Relaxed structures from a DFT study of Mg on Si's site next to interstitial O in SiC (P63mc); 4H polytype

They can include metastable forms, forms that only their symmetry keeps from distorting, and reference structures, such as a clean host or a free molecule. Many lattices were held, and may come from another functional. Learned potentials proposed many of the starting structures, and made any amorphous part.

A supercell with the defect (48 C, 1 Mg, 1 O and 47 Si atoms), relaxed in r2SCAN:
97
Lattice="9.2337 5.3311 0 -9.2337 5.3311 0 0 5.3311 10.0772" pbc="T T T"
Si 4.595 2.664 0.006
Si -1.538 7.976 0.001
Si 1.564 7.997 0.007
Si 6.01 5.221 0.146
Si 0.148 10.559 0.144
C 1.536 2.653 1.884
C -6.154 5.317 1.892
C -3.077 5.315 1.87
C -0.001 5.315 1.87
C 3.075 5.316 1.893
C -4.626 7.981 1.896
C -1.539 7.988 1.887
C 1.549 7.981 1.897
C 4.619 7.984 1.885
C 6.106 5.286 1.984
C 0.05 10.617 1.984
C -1.541 2.586 2.051
Si -4.612 4.429 2.509
Si -1.539 4.415 2.503
Si 1.534 4.428 2.509
Si -6.163 7.092 2.52
Si -3.083 7.091 2.505
Si 0.006 7.09 2.505
Si 3.086 7.091 2.521
Si -1.538 9.759 2.536
Si 0.017 1.756 2.551
Si 4.58 4.406 2.573
Si 6.139 7.087 2.552
Si 1.577 9.738 2.572
C -1.538 4.443 4.404
C 1.545 4.439 4.404
C -6.16 7.099 4.413
C -3.079 7.111 4.393
C 0.003 7.111 4.393
C 3.084 7.099 4.413
C 6.137 7.109 4.438
C -4.632 9.76 4.446
C -1.538 9.809 4.397
C 1.556 9.761 4.446
C 4.611 9.77 4.403
C 0.02 12.44 4.438
Si -3.09 5.327 4.995
Si 0.012 5.327 4.996
Si -7.688 7.999 5.047
Si -4.626 7.984 5.041
Si -1.539 8.044 4.966
Si 1.548 7.984 5.041
Si 4.611 7.999 5.047
Si 7.695 7.994 5.032
Si -3.089 10.673 5.042
Si 0.012 10.673 5.042
Si 3.073 5.331 5.052
Si 3.083 10.662 5.052
C -1.54 8.095 6.809
C -0.004 5.345 6.894
C -4.627 7.993 6.915
C 1.548 7.993 6.914
C 4.615 8.022 6.93
C -6.164 10.675 6.937
C -3.085 10.695 6.91
C 0.006 10.696 6.909
C 3.084 10.675 6.938
C 6.157 10.674 6.892
C -1.539 13.343 6.928
C 1.54 13.354 6.93
Si -1.542 6.315 7.217
Si -3.112 8.927 7.537
Si 0.033 8.927 7.538
Si -1.54 11.561 7.548
Si 1.527 6.233 7.559
Si -6.155 8.898 7.566
Si 3.074 8.897 7.565
Si 6.16 8.899 7.552
Si -4.623 11.575 7.558
Si 1.543 11.576 7.558
Si 4.626 11.564 7.56
Si -0.007 14.231 7.552
O -1.553 6.707 8.844
C -3.27 9.008 9.355
C 0.193 9.009 9.352
C -1.538 11.55 9.443
C 1.523 6.224 9.461
C -6.179 8.897 9.459
C 3.101 8.897 9.457
C 6.15 8.853 9.457
C -4.646 11.594 9.451
C 1.568 11.597 9.452
C 4.635 11.553 9.463
C 0.003 14.19 9.458
C 7.695 11.177 9.84
Si -3.114 10.677 10.042
Si 0.039 10.677 10.041
Si -4.617 8.025 10.062
Si 1.539 8.027 10.059
Mg -1.535 8.245 10.073
Si -6.15 10.666 10.075
Si 3.074 10.666 10.076

A supercell with the defect (48 C, 1 Mg, 1 O and 47 Si atoms), relaxed in HSE06:
97
Lattice="9.2337 5.3311 0 -9.2337 5.3311 0 0 5.3311 10.0772" pbc="T T T"
Si 4.596 2.665 0.006
Si -1.539 7.975 0.001
Si 1.561 7.998 0.007
Si 5.997 5.217 0.151
Si 0.16 10.553 0.151
C 1.537 2.654 1.885
C -6.154 5.318 1.892
C -3.077 5.315 1.871
C -0.002 5.315 1.871
C 3.076 5.317 1.893
C -4.625 7.982 1.897
C -1.539 7.988 1.888
C 1.547 7.982 1.897
C 4.619 7.985 1.885
C -1.54 2.586 2.041
C 6.106 5.288 1.985
C 0.05 10.619 1.986
Si -4.612 4.429 2.508
Si -1.539 4.409 2.505
Si 1.535 4.429 2.509
Si -6.164 7.093 2.52
Si -3.082 7.09 2.506
Si 0.005 7.089 2.506
Si 3.087 7.092 2.52
Si -1.538 9.759 2.537
Si 0.015 1.761 2.553
Si 4.58 4.407 2.574
Si 6.142 7.091 2.552
Si 1.578 9.738 2.574
C -1.538 4.444 4.404
C 1.546 4.438 4.404
C -6.16 7.099 4.413
C -3.079 7.112 4.394
C 0.003 7.111 4.394
C 3.084 7.099 4.413
C 6.137 7.109 4.438
C -4.632 9.76 4.447
C -1.538 9.809 4.398
C 1.556 9.76 4.448
C 4.611 9.769 4.403
C 0.021 12.44 4.439
Si -3.09 5.327 4.993
Si 0.012 5.327 4.994
Si -7.688 7.999 5.047
Si -4.626 7.984 5.04
Si -1.539 8.044 4.967
Si 1.549 7.984 5.04
Si 4.611 7.999 5.046
Si 7.695 7.994 5.029
Si -3.089 10.674 5.041
Si 0.012 10.674 5.041
Si 3.073 5.331 5.052
Si 3.084 10.662 5.052
C -1.54 8.094 6.815
C -0.002 5.344 6.892
C -4.628 7.993 6.914
C 1.549 7.993 6.914
C 4.614 8.022 6.93
C -6.163 10.675 6.938
C -3.085 10.695 6.909
C 0.006 10.695 6.909
C 3.084 10.675 6.938
C 6.155 10.674 6.892
C -1.539 13.343 6.928
C 1.54 13.353 6.931
Si -1.541 6.313 7.208
Si -3.115 8.927 7.537
Si 0.035 8.927 7.537
Si -1.54 11.561 7.549
Si 1.528 6.233 7.559
Si -6.155 8.898 7.566
Si 3.074 8.897 7.566
Si 6.159 8.898 7.55
Si -4.623 11.575 7.558
Si 1.542 11.575 7.558
Si 4.625 11.564 7.559
Si -0.006 14.23 7.55
O -1.545 6.68 8.852
C 0.197 9.011 9.35
C -3.274 9.01 9.352
C -1.538 11.551 9.443
C 1.523 6.225 9.461
C -6.182 8.898 9.459
C 3.103 8.898 9.458
C 6.152 8.856 9.457
C -4.646 11.596 9.451
C 1.568 11.598 9.452
C 4.633 11.555 9.463
C 0.001 14.192 9.457
C 7.695 11.16 9.829
Si -3.116 10.679 10.041
Si 0.04 10.679 10.041
Si -4.62 8.028 10.062
Si 1.542 8.029 10.06
Mg -1.537 8.263 10.072
Si -6.148 10.667 10.075
Si 3.071 10.667 10.075

A supercell with the defect (48 C, 1 Mg, 1 O and 47 Si atoms), relaxed in PBEsol:
97
Lattice="9.2337 5.3311 0 -9.2337 5.3311 0 0 5.3311 10.0772" pbc="T T T"
Si 4.597 2.665 0.006
Mg -1.532 2.921 0.009
Si -1.538 7.978 -0.001
Si 1.563 8.001 0.008
Si 6.011 5.221 0.144
Si 0.148 10.563 0.142
C 1.537 2.652 1.884
C -6.154 5.316 1.891
C -3.077 5.315 1.87
C -0.002 5.315 1.87
C 3.075 5.315 1.892
C -4.626 7.98 1.896
C -1.539 7.988 1.887
C 1.548 7.98 1.897
C 4.618 7.982 1.885
C 6.104 5.285 1.987
C 0.051 10.617 1.986
C -1.541 2.587 2.062
Si -4.612 4.428 2.508
Si -1.539 4.417 2.505
Si 1.534 4.427 2.509
Si -6.163 7.09 2.52
Si -3.082 7.091 2.504
Si 0.006 7.09 2.505
Si 3.086 7.09 2.521
Si -1.538 9.761 2.532
Si 0.022 1.753 2.553
Si 4.578 4.404 2.574
Si 6.134 7.083 2.554
Si 1.579 9.736 2.573
C -1.538 4.442 4.405
C 1.547 4.438 4.404
C -6.16 7.098 4.412
C -3.079 7.111 4.392
C 0.003 7.11 4.392
C 3.084 7.098 4.413
C 6.136 7.109 4.439
C -4.633 9.758 4.448
C -1.538 9.812 4.395
C 1.556 9.759 4.448
C 4.61 9.769 4.402
C 0.021 12.44 4.439
Si -3.091 5.326 4.994
Si 0.012 5.327 4.996
Si -7.687 7.999 5.048
Si -4.625 7.982 5.04
Si -1.539 8.044 4.96
Si 1.548 7.982 5.04
Si 4.609 7.999 5.048
Si 7.695 7.993 5.031
Si -3.089 10.671 5.041
Si 0.012 10.672 5.041
Si 3.073 5.33 5.053
Si 3.083 10.662 5.053
C -1.54 8.1 6.805
C -0.002 5.342 6.895
C -4.627 7.991 6.915
C 1.548 7.992 6.913
C 4.613 8.021 6.931
C -6.163 10.674 6.938
C -3.085 10.695 6.91
C 0.006 10.695 6.909
C 3.083 10.674 6.939
C 6.154 10.67 6.892
C -1.539 13.342 6.928
C 1.541 13.353 6.932
Si -1.543 6.314 7.208
Si -3.11 8.924 7.533
Si 0.031 8.924 7.535
Si -1.54 11.56 7.548
Si 1.528 6.233 7.56
Si -6.153 8.897 7.567
Si 3.071 8.897 7.566
Si 6.159 8.897 7.552
Si -4.623 11.575 7.558
Si 1.542 11.575 7.559
Si 4.625 11.562 7.561
Si -0.007 14.231 7.553
O -1.561 6.723 8.841
C -3.272 9.009 9.354
C 0.198 9.01 9.351
C -1.537 11.55 9.443
C 1.526 6.225 9.459
C -6.177 8.898 9.459
C 3.101 8.897 9.457
C 6.151 8.851 9.456
C -4.646 11.595 9.451
C 1.569 11.6 9.452
C 4.634 11.552 9.462
C 0.003 14.191 9.457
C 7.694 11.192 9.841
Si -3.113 10.682 10.043
Si 0.041 10.682 10.041
Si -4.619 8.021 10.063
Si 1.543 8.024 10.059
Si -6.149 10.666 10.074
Si 3.074 10.667 10.075

A supercell with the defect (48 C, 1 Mg, 1 O and 47 Si atoms), relaxed in RPBE:
97
Lattice="9.2337 5.3311 0 -9.2337 5.3311 0 0 5.3311 10.0772" pbc="T T T"
Si 4.597 2.666 0.006
Mg -1.533 2.925 0.014
Si -1.538 7.977 -0.001
Si 1.563 8.001 0.008
Si 6.008 5.22 0.146
Si 0.15 10.561 0.144
C 1.537 2.652 1.883
C -6.154 5.316 1.891
C -3.076 5.315 1.87
C -0.003 5.314 1.87
C 3.075 5.315 1.892
C -4.626 7.98 1.896
C -1.539 7.988 1.886
C 1.548 7.98 1.897
C 4.618 7.983 1.885
C 6.104 5.286 1.989
C 0.052 10.617 1.988
C -1.541 2.587 2.063
Si -4.612 4.428 2.508
Si -1.539 4.417 2.506
Si 1.534 4.428 2.509
Si -6.163 7.091 2.52
Si -3.082 7.091 2.504
Si 0.006 7.09 2.504
Si 3.086 7.09 2.521
Si -1.538 9.76 2.533
Si 0.021 1.754 2.553
Si 4.577 4.404 2.575
Si 6.135 7.085 2.554
Si 1.58 9.736 2.574
C -1.538 4.443 4.405
C 1.547 4.438 4.403
C -6.16 7.098 4.412
C -3.079 7.111 4.392
C 0.003 7.111 4.392
C 3.084 7.098 4.412
C 6.136 7.109 4.439
C -4.633 9.758 4.448
C -1.538 9.812 4.395
C 1.556 9.759 4.448
C 4.61 9.769 4.402
C 0.021 12.441 4.439
Si -3.091 5.326 4.993
Si 0.012 5.327 4.995
Si -7.687 7.999 5.048
Si -4.625 7.982 5.04
Si -1.539 8.044 4.96
Si 1.548 7.982 5.04
Si 4.609 7.999 5.047
Si 7.695 7.994 5.03
Si -3.09 10.672 5.04
Si 0.012 10.672 5.04
Si 3.073 5.33 5.053
Si 3.084 10.662 5.053
C -1.54 8.101 6.805
C -0.001 5.341 6.894
C -4.627 7.991 6.915
C 1.548 7.992 6.913
C 4.613 8.021 6.931
C -6.163 10.674 6.938
C -3.084 10.696 6.91
C 0.006 10.696 6.909
C 3.083 10.674 6.939
C 6.153 10.67 6.891
C -1.539 13.343 6.927
C 1.541 13.353 6.931
Si -1.542 6.313 7.204
Si -3.11 8.925 7.534
Si 0.031 8.925 7.535
Si -1.54 11.561 7.548
Si 1.528 6.232 7.56
Si -6.153 8.897 7.567
Si 3.072 8.897 7.566
Si 6.159 8.898 7.552
Si -4.623 11.575 7.558
Si 1.543 11.575 7.559
Si 4.625 11.562 7.561
Si -0.006 14.23 7.552
O -1.56 6.719 8.841
C -3.271 9.009 9.354
C 0.196 9.01 9.351
C -1.537 11.55 9.443
C 1.525 6.225 9.459
C -6.177 8.898 9.459
C 3.101 8.898 9.457
C 6.151 8.852 9.455
C -4.646 11.595 9.451
C 1.569 11.6 9.452
C 4.634 11.553 9.462
C 0.003 14.191 9.456
C 7.695 11.183 9.846
Si -3.114 10.681 10.043
Si 0.04 10.681 10.041
Si -4.618 8.022 10.063
Si 1.542 8.025 10.059
Si -6.149 10.666 10.074
Si 3.074 10.667 10.075
